Relaxed surfaces of WCrFeO6 (P42nm)

Miller indices refer to the conventional cell with roughly a = 4.6 Å, c = 8.9 Å. A slab's termination, or an adsorbate's site, needn't be the most stable one. Unless it was free, the lattice is the bulk crystal's, which may come from another functional.

A (110) slab with OH added as an adsorbate (6 Cr, 6 Fe, 1 H, 37 O and 6 W atoms, net moment 13 μB), relaxed in r2SCAN+U with the first 15 atoms held:
56
Lattice="6.5212 0 0 0 8.9386 0 0 0 25.1299" pbc="T T F"
O 6.512 0.014 6.057
O 3.255 2.973 6.828
O 3.25 5.936 6.798
W 3.248 4.463 7.819
W 6.517 8.932 7.762
O 1.265 4.449 7.898
O 5.236 4.448 7.904
O 1.271 1.45 8.005
O 5.232 1.449 8.003
O 1.297 7.484 7.951
O 5.21 7.483 7.96
Cr 6.512 2.968 8.147
Fe 6.509 5.953 8.21
Cr 3.254 7.331 8.174
Fe 3.255 1.611 8.299
O 3.247 5.867 9.31
O 3.254 8.906 9.336
O 3.25 3.144 9.378
O 6.513 3.049 10.018
O 6.514 8.887 9.96
O 6.511 5.908 10.083
Fe 6.517 1.293 11.292
O 2.016 1.451 11.316
O 4.488 1.452 11.317
Cr 3.247 3.02 11.306
O 1.903 4.453 11.309
O 4.595 4.456 11.31
Fe 3.242 5.905 11.303
O 1.972 7.545 11.308
O 4.531 7.54 11.308
Cr 6.515 7.498 11.287
W 3.258 8.923 11.305
W 6.506 4.39 11.356
O 6.509 5.929 12.534
O 6.513 8.883 12.647
O 6.514 3.117 12.684
O 3.247 3.163 13.228
O 3.248 5.877 13.308
O 3.253 8.903 13.289
Fe 3.255 1.623 14.29
Fe 6.5 5.944 14.404
O 1.258 1.474 14.527
O 5.236 1.471 14.536
Cr 3.256 7.335 14.45
Cr 6.503 2.966 14.715
O 1.269 4.467 14.692
O 5.226 4.457 14.685
O 1.295 7.494 14.665
O 5.21 7.495 14.659
W 3.238 4.466 14.792
W 6.52 8.933 14.768
O 3.25 2.967 15.771
O 3.252 5.939 15.817
O 6.514 0.156 16.487
O 6.518 2.92 16.467
H 6.496 1.998 16.807

A (110) slab with O added as an adsorbate (6 Cr, 6 Fe, 37 O and 6 W atoms, net moment 12 μB), relaxed in r2SCAN+U with the first 15 atoms held:
55
Lattice="6.5212 0 0 0 8.9386 0 0 0 25.1299" pbc="T T F"
O 6.512 0.014 6.057
O 3.255 2.973 6.828
O 3.25 5.936 6.798
W 3.248 4.463 7.819
W 6.517 8.932 7.762
O 1.265 4.449 7.898
O 5.236 4.448 7.904
O 1.271 1.45 8.005
O 5.232 1.449 8.003
O 1.297 7.484 7.951
O 5.21 7.483 7.96
Cr 6.512 2.968 8.147
Fe 6.509 5.953 8.21
Cr 3.254 7.331 8.174
Fe 3.255 1.611 8.299
O 3.248 5.868 9.312
O 3.247 8.905 9.345
O 3.244 3.144 9.383
O 0.002 3.064 9.999
O 6.519 8.885 9.971
O 6.518 5.909 10.083
Fe 6.516 1.277 11.328
O 4.485 1.449 11.323
O 2.018 1.453 11.33
Cr 3.254 3.023 11.316
W 6.51 4.395 11.329
O 1.91 4.467 11.337
O 4.598 4.455 11.303
Fe 3.259 5.909 11.305
O 1.975 7.532 11.333
O 4.53 7.543 11.316
Cr 6.513 7.505 11.308
W 3.252 8.927 11.315
O 6.471 5.911 12.549
O 6.514 3.047 12.6
O 6.51 8.872 12.673
O 3.278 3.172 13.258
O 3.328 5.86 13.341
O 3.24 8.906 13.302
Fe 3.245 1.622 14.322
Fe 6.48 6.071 14.407
Cr 3.25 7.343 14.47
O 5.189 1.426 14.611
O 1.261 1.46 14.622
Cr 6.459 2.96 14.563
O 1.2 4.508 14.598
O 1.287 7.499 14.685
O 5.191 7.505 14.701
W 3.032 4.483 14.801
W 6.508 0.046 14.88
O 5.225 4.469 14.864
O 3.163 3 15.779
O 3.191 5.934 15.839
O 5.756 3.847 16.075
O 6.509 0.047 16.582

A (110) slab with O added as an adsorbate (6 Cr, 6 Fe, 37 O and 6 W atoms, net moment 14 μB), relaxed in r2SCAN+U with the first 15 atoms held:
55
Lattice="6.5212 0 0 0 8.9386 0 0 0 25.1299" pbc="T T F"
O 6.512 0.014 6.057
O 3.255 2.973 6.828
O 3.25 5.936 6.798
W 3.248 4.463 7.819
W 6.517 8.932 7.762
O 1.265 4.449 7.898
O 5.236 4.448 7.904
O 1.271 1.45 8.005
O 5.232 1.449 8.003
O 1.297 7.484 7.951
O 5.21 7.483 7.96
Cr 6.512 2.968 8.147
Fe 6.509 5.953 8.21
Cr 3.254 7.331 8.174
Fe 3.255 1.611 8.299
O 3.247 5.87 9.309
O 3.254 8.904 9.345
O 3.25 3.141 9.379
O 6.508 3.041 10.01
O 6.51 8.887 9.969
O 6.507 5.912 10.079
Fe 6.514 1.29 11.31
O 2.014 1.445 11.322
O 4.482 1.447 11.329
Cr 3.243 3.019 11.307
O 1.903 4.454 11.303
O 4.587 4.458 11.31
Fe 3.237 5.897 11.289
O 1.97 7.544 11.323
O 4.526 7.539 11.328
Cr 6.512 7.489 11.287
W 3.255 8.922 11.299
W 6.501 4.36 11.366
O 6.508 5.917 12.535
O 6.512 3.093 12.65
O 6.51 8.876 12.663
O 3.237 3.154 13.235
O 3.239 5.849 13.316
O 3.246 8.913 13.317
Fe 3.249 1.62 14.301
Fe 6.49 5.941 14.39
Cr 3.25 7.324 14.443
O 1.23 1.508 14.59
O 5.256 1.514 14.581
O 5.196 7.481 14.641
O 1.242 4.425 14.713
O 5.235 4.417 14.705
O 1.293 7.479 14.657
W 3.228 4.451 14.788
W 6.517 8.917 14.785
Cr 6.492 2.951 14.937
O 3.244 2.96 15.78
O 3.243 5.921 15.815
O 6.491 0.035 16.493
O 6.498 2.903 16.475

A (110) slab with O2H added as an adsorbate (6 Cr, 6 Fe, 1 H, 38 O and 6 W atoms, net moment 13 μB), relaxed in r2SCAN+U with the first 15 atoms held:
57
Lattice="6.5212 0 0 0 8.9386 0 0 0 25.1299" pbc="T T F"
O 6.512 0.014 6.057
O 3.255 2.973 6.828
O 3.25 5.936 6.798
W 3.248 4.463 7.819
W 6.517 8.932 7.762
O 1.265 4.449 7.898
O 5.236 4.448 7.904
O 1.271 1.45 8.005
O 5.232 1.449 8.003
O 1.297 7.484 7.951
O 5.21 7.483 7.96
Cr 6.512 2.968 8.147
Fe 6.509 5.953 8.21
Cr 3.254 7.331 8.174
Fe 3.255 1.611 8.299
O 3.249 5.868 9.311
O 3.257 8.906 9.338
O 3.252 3.142 9.38
O 6.518 3.043 10.014
O 6.519 8.885 9.969
O 6.516 5.914 10.081
Fe 0.004 1.329 11.248
O 2.019 1.446 11.317
O 4.499 1.447 11.315
Cr 3.255 3.016 11.316
O 1.91 4.45 11.313
O 4.602 4.454 11.311
Fe 3.249 5.898 11.304
Cr 0.002 7.484 11.276
O 1.976 7.545 11.311
O 4.543 7.54 11.31
W 3.266 8.921 11.312
W 6.512 4.389 11.377
O 6.518 5.921 12.534
O 6.52 3.075 12.646
O 0.002 8.903 12.673
O 3.262 3.144 13.242
O 3.258 5.88 13.302
O 3.264 8.907 13.283
Fe 3.268 1.62 14.329
Fe 6.515 5.914 14.423
Cr 3.266 7.334 14.443
O 1.29 1.408 14.606
O 5.235 1.407 14.609
O 1.3 7.482 14.633
O 5.225 7.482 14.628
Cr 0 2.963 14.711
O 1.301 4.485 14.692
O 5.223 4.481 14.69
W 0.008 8.915 14.658
W 3.257 4.479 14.804
O 3.265 2.981 15.787
O 3.261 5.959 15.821
O 0.002 0.014 16.499
O 0.001 3.205 16.615
H 0.001 0.91 17.001
O 0.005 2.294 17.529

A (110) slab with O2H added as an adsorbate (6 Cr, 6 Fe, 1 H, 38 O and 6 W atoms, net moment 13 μB), relaxed in r2SCAN+U with the first 15 atoms held:
57
Lattice="6.5212 0 0 0 8.9386 0 0 0 25.1299" pbc="T T F"
O 6.512 0.014 6.057
O 3.255 2.973 6.828
O 3.25 5.936 6.798
W 3.248 4.463 7.819
W 6.517 8.932 7.762
O 1.265 4.449 7.898
O 5.236 4.448 7.904
O 1.271 1.45 8.005
O 5.232 1.449 8.003
O 1.297 7.484 7.951
O 5.21 7.483 7.96
Cr 6.512 2.968 8.147
Fe 6.509 5.953 8.21
Cr 3.254 7.331 8.174
Fe 3.255 1.611 8.299
O 3.249 5.867 9.31
O 3.257 8.906 9.335
O 3.253 3.144 9.378
O 6.506 3.055 10.017
O 6.51 8.885 9.962
O 6.503 5.906 10.086
Fe 6.515 1.283 11.303
O 2.013 1.451 11.31
O 4.486 1.451 11.324
Cr 3.243 3.02 11.308
W 6.504 4.395 11.349
O 1.901 4.454 11.3
O 4.592 4.458 11.322
Fe 3.238 5.905 11.301
O 1.971 7.542 11.299
O 4.53 7.54 11.317
Cr 6.516 7.5 11.295
W 3.255 8.924 11.305
O 0 5.926 12.533
O 0 3.109 12.68
O 0.001 8.877 12.654
O 3.222 3.165 13.236
O 3.216 5.876 13.31
O 3.229 8.905 13.286
Fe 3.237 1.623 14.296
Fe 6.507 5.967 14.403
Cr 3.234 7.341 14.446
O 5.212 1.444 14.538
O 1.257 1.461 14.61
Cr 6.503 2.986 14.647
O 5.192 7.489 14.643
O 5.216 4.491 14.684
O 1.281 7.497 14.685
W 6.487 0.006 14.816
O 1.258 4.465 14.751
W 3.248 4.479 14.793
O 3.289 2.979 15.772
O 3.242 5.947 15.829
O 6.449 0.058 16.534
O 6.297 2.843 16.522
O 0.909 2.832 17.257
H 0.584 2.499 18.114

A (110) slab with O2H added as an adsorbate (6 Cr, 6 Fe, 1 H, 38 O and 6 W atoms, net moment 13 μB), relaxed in r2SCAN+U with the first 15 atoms held:
57
Lattice="6.5212 0 0 0 8.9386 0 0 0 25.1299" pbc="T T F"
O 6.512 0.014 6.057
O 3.255 2.973 6.828
O 3.25 5.936 6.798
W 3.248 4.463 7.819
W 6.517 8.932 7.762
O 1.265 4.449 7.898
O 5.236 4.448 7.904
O 1.271 1.45 8.005
O 5.232 1.449 8.003
O 1.297 7.484 7.951
O 5.21 7.483 7.96
Cr 6.512 2.968 8.147
Fe 6.509 5.953 8.21
Cr 3.254 7.331 8.174
Fe 3.255 1.611 8.299
O 3.249 5.867 9.31
O 3.257 8.906 9.335
O 3.253 3.144 9.378
O 6.506 3.055 10.017
O 6.51 8.887 9.962
O 6.503 5.907 10.085
Fe 6.515 1.285 11.304
O 2.013 1.452 11.311
O 4.485 1.453 11.324
Cr 3.243 3.021 11.308
W 6.503 4.396 11.348
O 1.901 4.455 11.301
O 4.592 4.459 11.321
Fe 3.238 5.906 11.301
O 1.971 7.544 11.3
O 4.529 7.541 11.315
Cr 6.516 7.503 11.295
W 3.255 8.925 11.305
O 6.52 5.927 12.532
O 6.519 3.111 12.68
O 6.519 8.88 12.654
O 3.223 3.166 13.236
O 3.217 5.878 13.31
O 3.234 8.906 13.286
Fe 3.239 1.623 14.296
Fe 6.507 5.967 14.402
Cr 3.238 7.342 14.446
O 5.211 1.444 14.553
O 1.257 1.465 14.597
Cr 6.499 2.984 14.645
O 5.213 4.491 14.678
O 1.285 7.497 14.678
O 5.195 7.493 14.651
W 6.494 0.007 14.816
O 1.256 4.47 14.754
W 3.244 4.48 14.793
O 3.283 2.981 15.775
O 3.243 5.948 15.829
O 6.482 0.063 16.533
O 6.297 2.831 16.521
O 0.879 3.024 17.275
H 0.579 2.715 18.149

A (110) slab with OH added as an adsorbate (6 Cr, 6 Fe, 1 H, 37 O and 6 W atoms, net moment 9 μB), relaxed in r2SCAN+U with the first 15 atoms held:
56
Lattice="6.5212 0 0 0 8.9386 0 0 0 25.1299" pbc="T T F"
O 6.512 0.014 6.057
O 3.255 2.973 6.828
O 3.25 5.936 6.798
W 3.248 4.463 7.819
W 6.517 8.932 7.762
O 1.265 4.449 7.898
O 5.236 4.448 7.904
O 1.271 1.45 8.005
O 5.232 1.449 8.003
O 1.297 7.484 7.951
O 5.21 7.483 7.96
Cr 6.512 2.968 8.147
Fe 6.509 5.953 8.21
Cr 3.254 7.331 8.174
Fe 3.255 1.611 8.299
O 3.246 5.867 9.306
O 3.254 8.9 9.327
O 3.249 3.148 9.372
O 6.515 3.079 10.017
O 6.516 8.87 9.962
O 6.512 5.923 10.102
Fe 0 1.33 11.242
O 2.022 1.447 11.292
O 4.487 1.446 11.29
Cr 3.249 3.014 11.297
O 1.902 4.448 11.314
O 4.596 4.453 11.305
Fe 3.241 5.899 11.285
O 1.974 7.542 11.314
O 4.535 7.539 11.314
Cr 6.519 7.515 11.327
W 3.262 8.925 11.296
W 6.505 4.468 11.368
O 6.506 3.028 12.594
O 6.505 5.875 12.636
O 6.519 8.93 12.63
O 3.26 3.126 13.223
O 3.257 5.847 13.263
O 3.255 8.915 13.283
Fe 3.246 1.616 14.322
Cr 3.25 7.312 14.379
Cr 6.517 2.98 14.453
O 1.271 7.41 14.492
O 5.238 7.43 14.504
O 1.271 1.438 14.612
O 5.228 1.425 14.638
O 1.261 4.465 14.611
O 5.25 4.466 14.623
Fe 0 5.952 14.606
W 6.508 8.92 14.732
W 3.26 4.487 14.756
O 3.254 3.001 15.758
O 3.247 5.952 15.779
O 6.516 5.956 16.35
O 0.034 8.74 16.45
H 0.06 6.879 16.67

A (110) slab with OH added as an adsorbate (6 Cr, 6 Fe, 1 H, 37 O and 6 W atoms, net moment 11 μB), relaxed in r2SCAN+U with the first 15 atoms held:
56
Lattice="6.5212 0 0 0 8.9386 0 0 0 25.1299" pbc="T T F"
O 6.512 0.014 6.057
O 3.255 2.973 6.828
O 3.25 5.936 6.798
W 3.248 4.463 7.819
W 6.517 8.932 7.762
O 1.265 4.449 7.898
O 5.236 4.448 7.904
O 1.271 1.45 8.005
O 5.232 1.449 8.003
O 1.297 7.484 7.951
O 5.21 7.483 7.96
Cr 6.512 2.968 8.147
Fe 6.509 5.953 8.21
Cr 3.254 7.331 8.174
Fe 3.255 1.611 8.299
O 3.246 5.864 9.309
O 3.253 8.9 9.306
O 3.248 3.156 9.367
O 6.513 0.023 10.002
O 6.516 2.972 10.039
O 6.511 5.905 10.086
Fe 6.517 1.403 11.22
W 3.259 0.002 11.306
O 2.03 1.457 11.26
O 4.47 1.46 11.254
Cr 3.246 3.015 11.291
O 1.888 4.447 11.322
O 4.611 4.448 11.318
Fe 3.242 5.912 11.31
O 4.538 7.543 11.285
Cr 6.514 7.537 11.292
O 1.963 7.551 11.287
W 6.506 4.533 11.438
O 6.508 0.121 12.47
O 6.512 2.945 12.52
O 6.505 5.913 12.613
O 3.249 3.096 13.212
O 3.258 8.934 13.244
O 3.25 5.886 13.264
Fe 3.253 1.61 14.346
Cr 6.508 2.938 14.412
Cr 3.256 7.346 14.4
O 1.262 1.44 14.632
O 5.238 1.438 14.643
O 1.295 4.382 14.594
O 5.201 4.378 14.593
O 1.308 7.587 14.584
O 5.199 7.585 14.587
W 3.245 4.447 14.765
Fe 6.506 5.905 14.847
W 6.517 8.924 14.939
O 3.249 2.975 15.785
O 3.248 5.942 15.755
O 0 8.896 16.639
O 6.515 5.906 16.657
H 6.512 6.725 17.166

A (110) slab with OH added as an adsorbate (6 Cr, 6 Fe, 1 H, 37 O and 6 W atoms, net moment 13 μB), relaxed in r2SCAN+U with the first 15 atoms held:
56
Lattice="6.5212 0 0 0 8.9386 0 0 0 25.1299" pbc="T T F"
O 6.512 0.014 6.057
O 3.255 2.973 6.828
O 3.25 5.936 6.798
W 3.248 4.463 7.819
W 6.517 8.932 7.762
O 1.265 4.449 7.898
O 5.236 4.448 7.904
O 1.271 1.45 8.005
O 5.232 1.449 8.003
O 1.297 7.484 7.951
O 5.21 7.483 7.96
Cr 6.512 2.968 8.147
Fe 6.509 5.953 8.21
Cr 3.254 7.331 8.174
Fe 3.255 1.611 8.299
O 3.248 5.862 9.311
O 3.256 8.899 9.322
O 3.25 3.144 9.375
O 6.512 3.091 10.003
O 6.517 8.869 9.963
O 6.509 5.959 10.108
Fe 0.001 1.423 11.141
O 2.015 1.426 11.278
O 4.492 1.428 11.278
Cr 3.249 3.005 11.301
O 1.899 4.441 11.325
O 4.601 4.443 11.328
Fe 3.244 5.881 11.318
O 1.954 7.526 11.271
O 4.554 7.523 11.272
Cr 0.003 7.56 11.327
W 3.264 8.92 11.303
W 6.508 4.525 11.437
O 6.514 2.996 12.55
O 6.514 8.836 12.528
O 6.51 5.922 12.613
O 3.249 3.069 13.215
O 3.256 8.874 13.235
O 3.25 5.857 13.283
Fe 3.254 1.572 14.337
Cr 6.511 2.904 14.42
Cr 3.255 7.303 14.435
O 1.257 1.39 14.585
O 5.244 1.389 14.591
O 1.3 4.343 14.623
O 5.201 4.343 14.62
O 1.324 7.539 14.649
O 5.186 7.537 14.646
W 3.249 4.408 14.78
Fe 6.509 5.861 14.875
W 6.516 8.871 14.941
O 3.252 2.918 15.78
O 3.251 5.894 15.78
O 6.515 8.91 16.642
O 6.512 5.857 16.687
H 6.51 6.676 17.194

A (110) slab with O added as an adsorbate (6 Cr, 6 Fe, 37 O and 6 W atoms, net moment 12 μB), relaxed in r2SCAN+U with the first 15 atoms held:
55
Lattice="6.5212 0 0 0 8.9386 0 0 0 25.1299" pbc="T T F"
O 6.512 0.014 6.057
O 3.255 2.973 6.828
O 3.25 5.936 6.798
W 3.248 4.463 7.819
W 6.517 8.932 7.762
O 1.265 4.449 7.898
O 5.236 4.448 7.904
O 1.271 1.45 8.005
O 5.232 1.449 8.003
O 1.297 7.484 7.951
O 5.21 7.483 7.96
Cr 6.512 2.968 8.147
Fe 6.509 5.953 8.21
Cr 3.254 7.331 8.174
Fe 3.255 1.611 8.299
O 3.248 5.862 9.312
O 3.255 8.899 9.323
O 3.25 3.145 9.376
O 6.511 3.091 10.004
O 6.517 8.869 9.962
O 6.508 5.957 10.108
Fe 0.001 1.42 11.142
O 2.014 1.428 11.278
O 4.492 1.427 11.28
Cr 3.248 3.004 11.303
O 1.897 4.44 11.328
O 4.599 4.444 11.327
Fe 3.242 5.882 11.318
O 1.953 7.524 11.269
O 4.553 7.524 11.275
Cr 0.002 7.559 11.327
W 3.263 8.92 11.305
W 6.506 4.521 11.434
O 6.515 8.836 12.525
O 6.508 2.999 12.552
O 6.508 5.921 12.613
O 3.256 3.072 13.219
O 3.244 8.874 13.236
O 3.249 5.858 13.285
Fe 3.249 1.57 14.339
Cr 6.504 2.895 14.42
Cr 3.246 7.303 14.441
O 1.252 1.39 14.584
O 5.236 1.392 14.589
O 1.294 4.343 14.616
O 5.206 4.35 14.641
O 5.174 7.544 14.638
O 1.311 7.528 14.661
W 3.231 4.408 14.78
Fe 6.493 5.86 14.851
W 6.506 8.869 14.953
O 3.246 2.92 15.781
O 3.238 5.891 15.782
O 6.457 5.84 16.641
O 6.504 8.933 16.644

A (110) slab with O added as an adsorbate (6 Cr, 6 Fe, 37 O and 6 W atoms, net moment 12 μB), relaxed in r2SCAN+U with the first 15 atoms held:
55
Lattice="6.5212 0 0 0 8.9386 0 0 0 25.1299" pbc="T T F"
O 6.512 0.014 6.057
O 3.255 2.973 6.828
O 3.25 5.936 6.798
W 3.248 4.463 7.819
W 6.517 8.932 7.762
O 1.265 4.449 7.898
O 5.236 4.448 7.904
O 1.271 1.45 8.005
O 5.232 1.449 8.003
O 1.297 7.484 7.951
O 5.21 7.483 7.96
Cr 6.512 2.968 8.147
Fe 6.509 5.953 8.21
Cr 3.254 7.331 8.174
Fe 3.255 1.611 8.299
O 3.248 5.862 9.311
O 3.256 8.899 9.32
O 3.25 3.146 9.374
O 6.513 3.092 10.004
O 6.518 8.867 9.962
O 6.51 5.955 10.113
Fe 0.005 1.42 11.141
O 2.016 1.427 11.273
O 4.494 1.429 11.272
Cr 3.248 3.004 11.3
O 1.898 4.44 11.324
O 4.602 4.444 11.326
Fe 3.243 5.883 11.317
O 1.954 7.527 11.269
O 4.555 7.524 11.27
Cr 0.006 7.562 11.331
W 3.269 8.921 11.305
W 6.507 4.518 11.431
O 6.514 2.996 12.548
O 6.514 8.84 12.523
O 6.512 5.913 12.631
O 3.251 3.065 13.211
O 3.259 8.88 13.232
O 3.251 5.867 13.275
Fe 3.255 1.575 14.342
Cr 6.51 2.903 14.419
Cr 3.258 7.308 14.435
O 1.258 1.392 14.587
O 5.245 1.391 14.595
O 1.302 4.355 14.597
O 5.199 4.352 14.594
O 1.326 7.538 14.631
O 5.19 7.534 14.627
W 3.25 4.417 14.771
Fe 6.511 5.872 14.781
W 6.519 8.868 14.958
O 3.251 2.931 15.776
O 3.252 5.898 15.775
O 6.511 5.859 16.391
O 6.518 8.934 16.647

A (110) slab with O2H added as an adsorbate (6 Cr, 6 Fe, 1 H, 38 O and 6 W atoms, net moment 11 μB), relaxed in r2SCAN+U with the first 15 atoms held:
57
Lattice="6.5212 0 0 0 8.9386 0 0 0 25.1299" pbc="T T F"
O 6.512 0.014 6.057
O 3.255 2.973 6.828
O 3.25 5.936 6.798
W 3.248 4.463 7.819
W 6.517 8.932 7.762
O 1.265 4.449 7.898
O 5.236 4.448 7.904
O 1.271 1.45 8.005
O 5.232 1.449 8.003
O 1.297 7.484 7.951
O 5.21 7.483 7.96
Cr 6.512 2.968 8.147
Fe 6.509 5.953 8.21
Cr 3.254 7.331 8.174
Fe 3.255 1.611 8.299
O 3.247 5.866 9.31
O 3.254 8.902 9.33
O 3.25 3.146 9.375
O 6.517 3.075 10.013
O 6.519 8.877 9.969
O 6.515 5.922 10.092
Fe 0.001 1.319 11.261
O 2.02 1.446 11.3
O 4.492 1.446 11.295
Cr 3.252 3.012 11.304
O 1.905 4.447 11.318
O 4.598 4.452 11.308
Fe 3.245 5.899 11.306
O 1.975 7.541 11.317
O 4.537 7.536 11.314
Cr 6.52 7.506 11.318
W 3.263 8.923 11.304
W 6.509 4.454 11.355
O 6.506 3.04 12.604
O 6.507 5.895 12.59
O 6.516 8.909 12.66
O 3.265 3.125 13.232
O 3.258 5.853 13.293
O 3.262 8.916 13.276
Fe 3.259 1.609 14.326
Cr 3.261 7.325 14.409
Cr 6.513 2.964 14.464
O 1.27 1.45 14.605
O 5.24 1.445 14.625
Fe 6.518 5.935 14.567
O 1.319 7.512 14.597
O 5.2 7.508 14.605
O 1.288 4.41 14.662
O 5.221 4.414 14.692
W 0 8.929 14.74
W 3.252 4.45 14.79
O 3.248 2.963 15.791
O 3.234 5.935 15.798
O 0.016 8.837 16.5
O 0.066 5.752 16.696
H 0.158 7.619 17.171
O 0.273 6.658 17.618

A (110) slab with O2H added as an adsorbate (6 Cr, 6 Fe, 1 H, 38 O and 6 W atoms, net moment 9 μB), relaxed in r2SCAN+U with the first 15 atoms held:
57
Lattice="6.5212 0 0 0 8.9386 0 0 0 25.1299" pbc="T T F"
O 6.512 0.014 6.057
O 3.255 2.973 6.828
O 3.25 5.936 6.798
W 3.248 4.463 7.819
W 6.517 8.932 7.762
O 1.265 4.449 7.898
O 5.236 4.448 7.904
O 1.271 1.45 8.005
O 5.232 1.449 8.003
O 1.297 7.484 7.951
O 5.21 7.483 7.96
Cr 6.512 2.968 8.147
Fe 6.509 5.953 8.21
Cr 3.254 7.331 8.174
Fe 3.255 1.611 8.299
O 3.248 5.868 9.31
O 3.255 8.902 9.336
O 3.25 3.144 9.376
O 6.514 3.07 10.016
O 6.517 8.88 9.968
O 6.512 5.924 10.085
Fe 0.001 1.336 11.244
O 2.02 1.444 11.307
O 4.489 1.442 11.311
Cr 3.251 3.014 11.303
O 1.906 4.446 11.316
O 4.595 4.45 11.309
Fe 3.244 5.894 11.294
O 1.974 7.538 11.317
O 4.536 7.538 11.321
Cr 6.519 7.505 11.311
W 3.26 8.921 11.301
W 6.507 4.472 11.377
O 6.508 3.041 12.61
O 6.504 5.895 12.575
O 0.003 8.908 12.659
O 3.264 3.14 13.236
O 3.254 5.845 13.288
O 3.244 8.91 13.291
Fe 3.239 1.616 14.321
Cr 3.238 7.319 14.404
Cr 6.52 2.98 14.474
O 1.265 1.441 14.609
O 5.23 1.434 14.628
Fe 6.516 5.953 14.627
O 1.271 7.419 14.573
O 5.203 7.47 14.573
O 1.27 4.451 14.681
O 5.26 4.472 14.692
W 6.493 8.916 14.711
W 3.257 4.482 14.781
O 3.268 2.987 15.772
O 3.246 5.949 15.807
O 0.039 8.806 16.468
O 6.492 5.774 16.75
H 0.278 7.606 17.181
O 0.427 6.651 17.61

A (110) slab with O2H added as an adsorbate (6 Cr, 6 Fe, 1 H, 38 O and 6 W atoms, net moment 11 μB), relaxed in r2SCAN+U with the first 15 atoms held:
57
Lattice="6.5212 0 0 0 8.9386 0 0 0 25.1299" pbc="T T F"
O 6.512 0.014 6.057
O 3.255 2.973 6.828
O 3.25 5.936 6.798
W 3.248 4.463 7.819
W 6.517 8.932 7.762
O 1.265 4.449 7.898
O 5.236 4.448 7.904
O 1.271 1.45 8.005
O 5.232 1.449 8.003
O 1.297 7.484 7.951
O 5.21 7.483 7.96
Cr 6.512 2.968 8.147
Fe 6.509 5.953 8.21
Cr 3.254 7.331 8.174
Fe 3.255 1.611 8.299
O 3.247 5.867 9.311
O 3.256 8.902 9.33
O 3.25 3.146 9.375
O 6.513 3.075 10.014
O 6.516 8.877 9.971
O 6.512 5.924 10.091
Fe 0 1.324 11.255
O 2.018 1.445 11.297
O 4.489 1.447 11.297
Cr 3.247 3.013 11.304
O 1.903 4.448 11.315
O 4.596 4.453 11.313
Fe 3.24 5.9 11.306
O 1.973 7.543 11.316
O 4.535 7.536 11.315
Cr 6.519 7.506 11.318
W 3.264 8.923 11.303
W 6.505 4.459 11.357
O 6.514 3.039 12.6
O 6.51 5.895 12.591
O 6.516 8.909 12.661
O 3.249 3.127 13.231
O 3.25 5.854 13.293
O 3.26 8.918 13.276
Fe 3.263 1.612 14.324
Cr 3.259 7.327 14.41
Cr 6.51 2.97 14.461
O 1.269 1.452 14.609
O 5.239 1.45 14.614
Fe 6.502 5.943 14.577
O 1.316 7.513 14.601
O 5.197 7.512 14.599
O 1.284 4.415 14.677
O 5.215 4.413 14.674
W 0.005 8.937 14.73
W 3.246 4.453 14.789
O 3.253 2.964 15.789
O 3.253 5.938 15.797
O 6.514 8.841 16.494
O 6.507 5.756 16.698
H 6.5 7.65 17.152
O 6.492 6.676 17.626

A (110) slab (6 Cr, 6 Fe, 36 O and 6 W atoms, net moment 12 μB), relaxed in r2SCAN+U with the first 15 atoms held:
54
Lattice="6.5212 0 0 0 8.9386 0 0 0 25.1299" pbc="T T F"
O 6.512 0.014 6.057
O 3.255 2.973 6.828
O 3.25 5.936 6.798
W 3.248 4.463 7.819
W 6.517 8.932 7.762
O 1.265 4.449 7.898
O 5.236 4.448 7.904
O 1.271 1.45 8.005
O 5.232 1.449 8.003
O 1.297 7.484 7.951
O 5.21 7.483 7.96
Cr 6.512 2.968 8.147
Fe 6.509 5.953 8.21
Cr 3.254 7.331 8.174
Fe 3.255 1.611 8.299
O 3.247 5.866 9.312
O 3.255 8.905 9.338
O 3.25 3.145 9.38
O 6.514 3.072 10.007
O 6.516 8.887 9.967
O 6.512 5.916 10.087
Fe 6.52 1.282 11.315
O 2.018 1.451 11.317
O 4.489 1.452 11.315
Cr 3.249 3.017 11.316
W 6.506 4.425 11.316
O 1.904 4.453 11.317
O 4.597 4.457 11.315
Fe 3.242 5.909 11.316
O 1.975 7.544 11.317
O 4.532 7.538 11.315
Cr 6.518 7.517 11.316
W 3.261 8.927 11.316
O 6.51 5.916 12.546
O 6.513 3.073 12.626
O 6.514 8.887 12.665
O 3.253 3.145 13.252
O 3.25 5.866 13.319
O 3.257 8.905 13.294
Fe 3.258 1.611 14.332
Fe 6.508 5.952 14.422
Cr 6.512 2.969 14.487
Cr 3.257 7.332 14.457
O 1.273 1.451 14.625
O 5.234 1.45 14.632
O 5.237 4.448 14.731
O 1.267 4.45 14.733
O 1.298 7.484 14.677
O 5.211 7.485 14.674
W 3.248 4.463 14.813
W -0.001 8.933 14.871
O 3.254 2.973 15.804
O 3.251 5.936 15.833
O 6.519 0.015 16.576
